Relaxed structures from a DFT study of CHC adsorbed on Si-terminated TaSi2(10-12)

They can include metastable forms and reference structures, such as a clean host or a free molecule. Learned potentials proposed many of the starting structures, and made any amorphous part.

A slab (C2HSi60Ta27), relaxed in rev-vdW-DF2 with the first 45 atoms held:
90
Lattice="14.3049 0 0 -4.6427 10.6756 0 0 0 22.5" pbc="T T F"
Si 10.787 1.638 6
Si 6.519 2.264 6.038
Si -0.298 5.197 6
Si 9.74 5.822 6.038
Si 2.923 8.755 6
Si -1.344 9.381 6.038
Si 13.721 0.529 6.488
Si 2.636 4.087 6.488
Si 5.857 7.646 6.488
Ta 8.317 0.564 6.88
Si 4.068 1.101 6.86
Ta 11.538 4.123 6.88
Si 7.289 4.66 6.86
Ta 0.454 7.681 6.88
Si 10.509 8.218 6.86
Ta 0.257 3.004 7.31
Ta 3.478 6.563 7.31
Ta 6.698 10.121 7.31
Ta 1.67 0.107 7.74
Ta 4.891 3.665 7.74
Ta 8.112 7.224 7.74
Si 9.069 3.049 7.759
Si -2.015 6.607 7.759
Si 1.205 10.166 7.759
Si 12.182 1.921 8.132
Si 1.098 5.48 8.132
Si 4.319 9.038 8.132
Si 6.761 2.045 8.581
Si 2.493 2.671 8.62
Si 9.981 5.604 8.581
Si 5.714 6.229 8.62
Si -1.103 9.162 8.581
Si 8.935 9.788 8.62
Si 9.695 0.936 9.069
Si -1.389 4.494 9.069
Si 1.831 8.053 9.069
Si 0.042 1.508 9.442
Si 3.263 5.067 9.442
Si 6.483 8.625 9.442
Ta 4.291 0.971 9.461
Ta 7.512 4.53 9.461
Ta 10.733 8.088 9.461
Ta 10.536 3.411 9.891
Ta -0.548 6.97 9.891
Ta 2.672 10.528 9.891
Ta 11.946 0.513 10.301
Si 5.043 3.461 10.32
Ta 0.866 4.079 10.31
Si 8.263 6.999 10.312
Ta 4.09 7.631 10.306
Si -2.818 10.556 10.307
Si 8.187 2.324 10.69
Si 11.395 5.884 10.693
Si 0.31 9.439 10.685
Si 12.772 3.081 11.169
Si 1.685 6.635 11.205
Si 4.916 10.197 11.17
Si 2.7 2.471 11.318
Si 5.922 6.007 11.266
Si 9.125 9.563 11.261
Si 5.683 1.32 11.656
Si 8.871 4.926 11.718
Si -2.225 8.471 11.729
Ta 0.278 1.39 12.017
Ta 3.497 4.969 12.008
Ta 6.711 8.51 12.038
Si 10.391 1.924 12.198
Si -0.695 5.509 12.223
Si 2.521 9.091 12.171
Ta 3.309 0.216 12.379
Ta 6.571 3.764 12.376
Ta 9.756 7.342 12.391
Ta 7.904 0.933 12.84
Ta 11.135 4.473 12.832
Ta 0.059 8.052 12.819
Si 12.199 0.263 12.942
Si 0.916 3.787 12.955
Si 4.252 7.451 12.963
Si -3.715 9.777 13.233
Si 4.237 2.661 13.323
Si 7.349 6.204 13.257
Si 12.753 2.623 13.58
Si 8.876 3.325 13.619
Si -2.216 6.88 13.634
Si 4.91 9.803 13.581
Si 0.975 10.457 13.63
Si 1.918 6.51 13.745
C 2.243 4.66 13.942
C 3.485 4.074 14.288
H 4.15 4.579 15.002

A slab (C2HSi60Ta27), relaxed in rev-vdW-DF2 with the first 45 atoms held:
90
Lattice="14.3049 0 0 -4.6427 10.6756 0 0 0 22.5" pbc="T T F"
Si 10.787 1.638 6
Si 6.519 2.264 6.038
Si -0.298 5.197 6
Si 9.74 5.822 6.038
Si 2.923 8.755 6
Si -1.344 9.381 6.038
Si 13.721 0.529 6.488
Si 2.636 4.087 6.488
Si 5.857 7.646 6.488
Ta 8.317 0.564 6.88
Si 4.068 1.101 6.86
Ta 11.538 4.123 6.88
Si 7.289 4.66 6.86
Ta 0.454 7.681 6.88
Si 10.509 8.218 6.86
Ta 0.257 3.004 7.31
Ta 3.478 6.563 7.31
Ta 6.698 10.121 7.31
Ta 1.67 0.107 7.74
Ta 4.891 3.665 7.74
Ta 8.112 7.224 7.74
Si 9.069 3.049 7.759
Si -2.015 6.607 7.759
Si 1.205 10.166 7.759
Si 12.182 1.921 8.132
Si 1.098 5.48 8.132
Si 4.319 9.038 8.132
Si 6.761 2.045 8.581
Si 2.493 2.671 8.62
Si 9.981 5.604 8.581
Si 5.714 6.229 8.62
Si -1.103 9.162 8.581
Si 8.935 9.788 8.62
Si 9.695 0.936 9.069
Si -1.389 4.494 9.069
Si 1.831 8.053 9.069
Si 0.042 1.508 9.442
Si 3.263 5.067 9.442
Si 6.483 8.625 9.442
Ta 4.291 0.971 9.461
Ta 7.512 4.53 9.461
Ta 10.733 8.088 9.461
Ta 10.536 3.411 9.891
Ta -0.548 6.97 9.891
Ta 2.672 10.528 9.891
Ta 11.943 0.506 10.308
Si 5.061 3.44 10.31
Ta 0.865 4.053 10.341
Si 8.265 6.999 10.307
Ta 4.085 7.627 10.298
Si -2.821 10.568 10.332
Si 8.176 2.324 10.695
Si 11.4 5.889 10.7
Si 0.335 9.418 10.686
Si 2.782 2.503 11.153
Si 12.77 3.113 11.2
Si 5.936 6.014 11.245
Si 1.68 6.63 11.182
Si 9.157 9.562 11.217
Si 4.917 10.197 11.171
Si 5.647 1.328 11.706
Si 8.874 4.917 11.708
Si -2.227 8.506 11.743
Ta 0.261 1.404 12.028
Ta 3.527 4.984 12.018
Ta 6.718 8.52 12.031
Si 10.386 1.916 12.164
Si 2.532 9.052 12.201
Si -0.697 5.471 12.253
Ta 6.564 3.783 12.387
Ta 9.763 7.332 12.375
Ta 3.228 0.314 12.483
Ta 7.898 0.905 12.839
Ta 11.125 4.465 12.839
Si 4.338 7.41 12.931
Ta 0.05 8.044 12.851
Si 12.266 0.169 12.974
Si 1.239 4.035 12.992
Si 4.261 2.742 13.194
Si 7.373 6.22 13.236
Si -3.869 9.74 13.332
C 1.91 1.377 13.635
Si 12.536 2.462 13.574
Si 8.872 3.292 13.612
Si 1.887 6.427 13.611
Si -2.205 6.859 13.631
Si 4.893 9.777 13.574
Si 0.981 10.432 13.633
C 1.054 2.404 14.006
H 0.574 2.475 14.99

A slab (C2HSi60Ta27), relaxed in rev-vdW-DF2 with the first 45 atoms held:
90
Lattice="14.3049 0 0 -4.6427 10.6756 0 0 0 22.5" pbc="T T F"
Si 10.787 1.638 6
Si 6.519 2.264 6.038
Si -0.298 5.197 6
Si 9.74 5.822 6.038
Si 2.923 8.755 6
Si -1.344 9.381 6.038
Si 13.721 0.529 6.488
Si 2.636 4.087 6.488
Si 5.857 7.646 6.488
Ta 8.317 0.564 6.88
Si 4.068 1.101 6.86
Ta 11.538 4.123 6.88
Si 7.289 4.66 6.86
Ta 0.454 7.681 6.88
Si 10.509 8.218 6.86
Ta 0.257 3.004 7.31
Ta 3.478 6.563 7.31
Ta 6.698 10.121 7.31
Ta 1.67 0.107 7.74
Ta 4.891 3.665 7.74
Ta 8.112 7.224 7.74
Si 9.069 3.049 7.759
Si -2.015 6.607 7.759
Si 1.205 10.166 7.759
Si 12.182 1.921 8.132
Si 1.098 5.48 8.132
Si 4.319 9.038 8.132
Si 6.761 2.045 8.581
Si 2.493 2.671 8.62
Si 9.981 5.604 8.581
Si 5.714 6.229 8.62
Si -1.103 9.162 8.581
Si 8.935 9.788 8.62
Si 9.695 0.936 9.069
Si -1.389 4.494 9.069
Si 1.831 8.053 9.069
Si 0.042 1.508 9.442
Si 3.263 5.067 9.442
Si 6.483 8.625 9.442
Ta 4.291 0.971 9.461
Ta 7.512 4.53 9.461
Ta 10.733 8.088 9.461
Ta 10.536 3.411 9.891
Ta -0.548 6.97 9.891
Ta 2.672 10.528 9.891
Ta 11.951 0.505 10.295
Si 5.048 3.449 10.322
Ta 0.868 4.069 10.3
Si 8.254 6.999 10.305
Ta 4.087 7.621 10.292
Si -2.805 10.561 10.329
Si 8.17 2.321 10.692
Si 11.428 5.862 10.664
Si 0.304 9.446 10.704
Si 12.777 3.076 11.167
Si 1.695 6.643 11.175
Si 9.189 9.583 11.179
Si 4.919 10.175 11.156
Si 2.706 2.453 11.261
Si 5.943 6.054 11.331
Si 5.632 1.363 11.722
Si 8.869 4.893 11.685
Si -2.243 8.487 11.776
Ta 0.266 1.41 12.024
Ta 3.512 4.97 12.033
Ta 6.782 8.528 12.073
Si 10.392 1.924 12.195
Si -0.668 5.477 12.186
Si 2.539 9.041 12.2
Ta 9.784 7.302 12.333
Ta 3.31 0.227 12.427
Ta 6.543 3.784 12.421
Ta 7.915 0.91 12.826
Ta 11.137 4.472 12.817
Ta 0.042 8.034 12.846
Si 12.183 0.334 12.92
Si 1.124 3.813 12.944
Si 4.336 7.405 12.935
Si 4.12 2.655 13.267
Si -3.981 9.804 13.343
Si 7.442 6.165 13.403
Si 12.791 2.687 13.585
Si 8.883 3.3 13.622
Si 1.663 6.19 13.574
Si -2.191 6.8 13.608
Si 4.965 9.811 13.577
Si 1.013 10.429 13.615
C 8.135 7.897 13.711
C 9.308 8.475 14.295
H 9.717 8.096 15.24

A slab (C2HSi60Ta27), relaxed in rev-vdW-DF2 with the first 45 atoms held:
90
Lattice="14.3049 0 0 -4.6427 10.6756 0 0 0 22.5" pbc="T T F"
Si 10.787 1.638 6
Si 6.519 2.264 6.038
Si -0.298 5.197 6
Si 9.74 5.822 6.038
Si 2.923 8.755 6
Si -1.344 9.381 6.038
Si 13.721 0.529 6.488
Si 2.636 4.087 6.488
Si 5.857 7.646 6.488
Ta 8.317 0.564 6.88
Si 4.068 1.101 6.86
Ta 11.538 4.123 6.88
Si 7.289 4.66 6.86
Ta 0.454 7.681 6.88
Si 10.509 8.218 6.86
Ta 0.257 3.004 7.31
Ta 3.478 6.563 7.31
Ta 6.698 10.121 7.31
Ta 1.67 0.107 7.74
Ta 4.891 3.665 7.74
Ta 8.112 7.224 7.74
Si 9.069 3.049 7.759
Si -2.015 6.607 7.759
Si 1.205 10.166 7.759
Si 12.182 1.921 8.132
Si 1.098 5.48 8.132
Si 4.319 9.038 8.132
Si 6.761 2.045 8.581
Si 2.493 2.671 8.62
Si 9.981 5.604 8.581
Si 5.714 6.229 8.62
Si -1.103 9.162 8.581
Si 8.935 9.788 8.62
Si 9.695 0.936 9.069
Si -1.389 4.494 9.069
Si 1.831 8.053 9.069
Si 0.042 1.508 9.442
Si 3.263 5.067 9.442
Si 6.483 8.625 9.442
Ta 4.291 0.971 9.461
Ta 7.512 4.53 9.461
Ta 10.733 8.088 9.461
Ta 10.536 3.411 9.891
Ta -0.548 6.97 9.891
Ta 2.672 10.528 9.891
Ta 11.944 0.512 10.295
Si 5.065 3.456 10.342
Ta 0.866 4.072 10.334
Si 8.278 7.003 10.315
Ta 4.085 7.624 10.3
Si -2.835 10.552 10.301
Si 8.191 2.311 10.691
Si 11.407 5.88 10.699
Si 0.326 9.44 10.689
Si 2.727 2.44 11.158
Si 12.779 3.076 11.167
Si 5.971 6.044 11.161
Si 1.695 6.627 11.175
Si 4.898 10.204 11.177
Si 9.13 9.57 11.261
Si 5.642 1.361 11.721
Si 8.894 4.898 11.702
Si -2.223 8.454 11.714
Ta 0.267 1.389 12.022
Ta 6.703 8.531 12.031
Ta 3.565 4.976 12.078
Si 10.397 1.925 12.21
Si -0.691 5.501 12.193
Si 2.508 9.071 12.217
Ta 3.309 0.188 12.354
Ta 6.528 3.857 12.447
Ta 9.777 7.344 12.393
Ta 11.136 4.473 12.849
Ta 0.051 8.029 12.823
Si 12.201 0.293 12.932
Ta 7.897 0.936 12.854
Si 4.277 7.455 12.918
Si 1.195 3.796 13.01
Si 7.428 6.267 13.144
Si -3.723 9.767 13.241
Si 3.282 2.466 13.535
Si 12.847 2.711 13.571
Si 8.882 3.314 13.63
Si 1.664 6.211 13.599
Si -2.21 6.865 13.628
Si 4.929 9.82 13.591
Si 0.975 10.445 13.629
C 4.644 3.667 13.673
C 5.155 4.881 13.953
H 5.14 5.497 14.852

A slab (C2HSi60Ta27), relaxed in rev-vdW-DF2 with the first 45 atoms held:
90
Lattice="14.3049 0 0 -4.6427 10.6756 0 0 0 22.5" pbc="T T F"
Si 10.787 1.638 6
Si 6.519 2.264 6.038
Si -0.298 5.197 6
Si 9.74 5.822 6.038
Si 2.923 8.755 6
Si -1.344 9.381 6.038
Si 13.721 0.529 6.488
Si 2.636 4.087 6.488
Si 5.857 7.646 6.488
Ta 8.317 0.564 6.88
Si 4.068 1.101 6.86
Ta 11.538 4.123 6.88
Si 7.289 4.66 6.86
Ta 0.454 7.681 6.88
Si 10.509 8.218 6.86
Ta 0.257 3.004 7.31
Ta 3.478 6.563 7.31
Ta 6.698 10.121 7.31
Ta 1.67 0.107 7.74
Ta 4.891 3.665 7.74
Ta 8.112 7.224 7.74
Si 9.069 3.049 7.759
Si -2.015 6.607 7.759
Si 1.205 10.166 7.759
Si 12.182 1.921 8.132
Si 1.098 5.48 8.132
Si 4.319 9.038 8.132
Si 6.761 2.045 8.581
Si 2.493 2.671 8.62
Si 9.981 5.604 8.581
Si 5.714 6.229 8.62
Si -1.103 9.162 8.581
Si 8.935 9.788 8.62
Si 9.695 0.936 9.069
Si -1.389 4.494 9.069
Si 1.831 8.053 9.069
Si 0.042 1.508 9.442
Si 3.263 5.067 9.442
Si 6.483 8.625 9.442
Ta 4.291 0.971 9.461
Ta 7.512 4.53 9.461
Ta 10.733 8.088 9.461
Ta 10.536 3.411 9.891
Ta -0.548 6.97 9.891
Ta 2.672 10.528 9.891
Ta 11.949 0.512 10.303
Si 5.042 3.452 10.31
Ta 0.852 4.067 10.286
Si 8.274 7.008 10.304
Ta 4.082 7.629 10.298
Si -2.811 10.567 10.316
Si 8.188 2.312 10.697
Si 11.401 5.881 10.7
Si 0.317 9.442 10.695
Si 12.765 3.073 11.169
Si 5.925 6.029 11.225
Si 1.699 6.614 11.161
Si 4.927 10.183 11.167
Si 2.691 2.469 11.288
Si 9.151 9.59 11.27
Si 5.631 1.359 11.678
Si 8.896 4.922 11.7
Si -2.214 8.483 11.714
Ta 0.289 1.418 12.022
Ta 3.52 4.95 12.04
Ta 6.743 8.529 12.018
Si 10.347 1.953 12.223
Si -0.689 5.477 12.203
Si 2.559 9.021 12.197
Ta 3.328 0.23 12.396
Ta 6.585 3.801 12.367
Ta 9.761 7.357 12.384
Ta 0.053 8.01 12.824
Si 12.172 0.314 12.942
Ta 7.884 0.913 12.853
Si 1.102 3.82 12.93
Ta 11.141 4.492 12.86
Si 4.385 7.331 12.953
Si 7.364 6.26 13.218
Si -3.688 9.795 13.251
Si 4.378 2.727 13.436
Si 12.821 2.699 13.578
Si 1.697 6.197 13.568
Si -2.215 6.881 13.623
Si 4.869 9.703 13.579
Si 0.992 10.373 13.582
Si 8.885 3.402 13.795
C 7.231 2.502 14.153
C 5.974 3.056 14.482
H 5.856 3.837 15.243
